Relaxed structures: Fm-3m ThN(100) on Fm-3m Cu(110)

2 cells of ThN(100) on 3 of Cu(110), with [011] along [001]; the film is strained by +3.8% and −2.2% in the plane and −0.4% along its normal. The learned potential PET-MAD placed the film on the substrate, for up to three pairs of terminations. DFT then relaxed up to 6 Å on each side of the interface, with the rest of the substrate held and the rest of the film rigid, and the same atoms of each slab alone.

The interface (30 Cu, 10 N and 10 Th atoms), relaxed in r2SCAN+rVV10:
50
Lattice="0 3.5694 0 -7.5718 0 0 0 0 38.4" pbc="T T F"
Cu -6.306 1.783 7.583
Cu -3.782 1.783 7.583
Cu -1.258 1.783 7.583
Cu -7.568 3.568 8.718
Cu -5.044 3.568 8.718
Cu -2.52 3.568 8.718
Cu -6.305 1.785 10.016
Cu -3.781 1.785 10.016
Cu -1.257 1.785 10.016
Cu -7.57 0 11.251
Cu -5.046 0 11.251
Cu -2.523 0 11.251
Cu -6.31 1.785 12.489
Cu -3.786 1.785 12.489
Cu -1.262 1.785 12.489
Cu -2.526 0 13.701
Cu -7.564 0 13.783
Cu -5.061 0 13.783
Cu -3.807 1.785 14.991
Cu -1.25 1.785 14.991
Cu -6.315 1.785 15.061
Cu -2.531 0 16.106
Cu -7.556 0 16.334
Cu -5.078 0 16.333
Cu -3.827 1.785 17.488
Cu -1.24 1.785 17.487
Cu -6.319 1.785 17.703
Cu -2.534 0 18.426
Cu -4.903 0.001 18.91
Cu -0.166 0 18.909
Th -2.537 1.785 20.712
Th -6.323 1.785 20.861
N -4.513 0.001 21.003
N -0.56 0.001 21.003
N -2.537 1.785 23.214
N -6.323 1.785 23.33
Th -4.403 0.001 23.442
Th -0.671 0.001 23.442
N -4.429 0.001 25.954
N -0.643 0.001 25.954
Th -6.322 1.785 25.954
Th -2.536 1.785 25.954
Th -4.426 3.568 28.445
Th -0.64 3.568 28.445
N -6.318 1.787 28.588
N -2.532 1.787 28.588
N -4.419 0.003 30.873
N -0.633 0.003 30.873
Th -6.319 1.783 30.949
Th -2.533 1.783 30.949

The strained slab of Fm-3m ThN(100) alone (10 N and 10 Th atoms), relaxed in r2SCAN+rVV10:
20
Lattice="0 3.5694 0 -7.5718 0 0 0 0 23.04" pbc="T T F"
N -4.436 0.007 6.497
N -0.646 0.007 6.497
Th -6.333 1.785 6.472
Th -2.547 1.786 6.474
N -6.332 1.787 8.821
N -2.547 1.787 8.824
Th -4.439 0.003 9.037
Th -0.654 0.003 9.037
N -4.439 0.003 11.519
N -0.653 0.003 11.519
Th -6.332 1.787 11.519
Th -2.546 1.787 11.519
Th -4.436 0.001 14.01
Th -0.65 0.001 14.01
N -6.327 1.789 14.153
N -2.541 1.789 14.153
N -4.429 0.005 16.438
N -0.643 0.005 16.438
Th -6.329 1.785 16.514
Th -2.543 1.785 16.514
